Relaxed point defects in Hf12Co15Al32 (P4/mmm)

Each is one defect in a periodic cell, named by the atoms that it adds and removes. Nearby atoms may have rearranged, and its site needn't be the most stable one. Unless it was free, the lattice is the bulk crystal's, which may come from another functional.

One Co vacancy (Al32Co14Hf12, net moment 12.3 μB), relaxed in r2SCAN:
58
Lattice="8.4449 0 0 0 8.4449 0 0 0 11.9545" pbc="T T T"
Co 4.222 0 0
Hf 1.65 1.65 0
Hf 6.795 1.65 0
Co 0 4.222 0
Co 4.222 4.222 0
Hf 1.65 6.795 0
Hf 6.795 6.795 0
Al 4.222 2.222 1.414
Al 2.222 4.222 1.414
Al 6.223 4.222 1.414
Al 4.222 6.223 1.414
Al 2.807 0 1.986
Al 5.638 0 1.986
Al 0 2.807 1.986
Al 0 5.638 1.986
Hf 0 0 2.334
Co 2.111 2.111 2.989
Co 6.334 2.111 2.989
Co 2.111 6.334 2.989
Co 6.334 6.334 2.989
Hf 4.222 4.222 3.633
Al 4.222 1.416 3.991
Al 1.416 4.222 3.991
Al 7.029 4.222 3.991
Al 4.222 7.029 3.991
Al 1.999 0 4.56
Al 6.446 0 4.56
Al 0 1.999 4.56
Al 0 6.446 4.56
Co 0 0 5.977
Co 4.222 0 5.977
Hf 2.567 2.567 5.977
Hf 5.878 2.567 5.977
Co 0 4.222 5.977
Hf 2.567 5.878 5.977
Hf 5.878 5.878 5.977
Al 1.999 0 7.395
Al 6.446 0 7.395
Al 0 1.999 7.395
Al 0 6.446 7.395
Al 4.222 1.416 7.964
Al 1.416 4.222 7.964
Al 7.029 4.222 7.964
Al 4.222 7.029 7.964
Hf 4.222 4.222 8.321
Co 2.111 2.111 8.965
Co 6.334 2.111 8.965
Co 2.111 6.334 8.965
Co 6.334 6.334 8.965
Hf 0 0 9.621
Al 2.807 0 9.969
Al 5.638 0 9.969
Al 0 2.807 9.969
Al 0 5.638 9.969
Al 4.222 2.222 10.54
Al 2.222 4.222 10.54
Al 6.223 4.222 10.54
Al 4.222 6.223 10.54
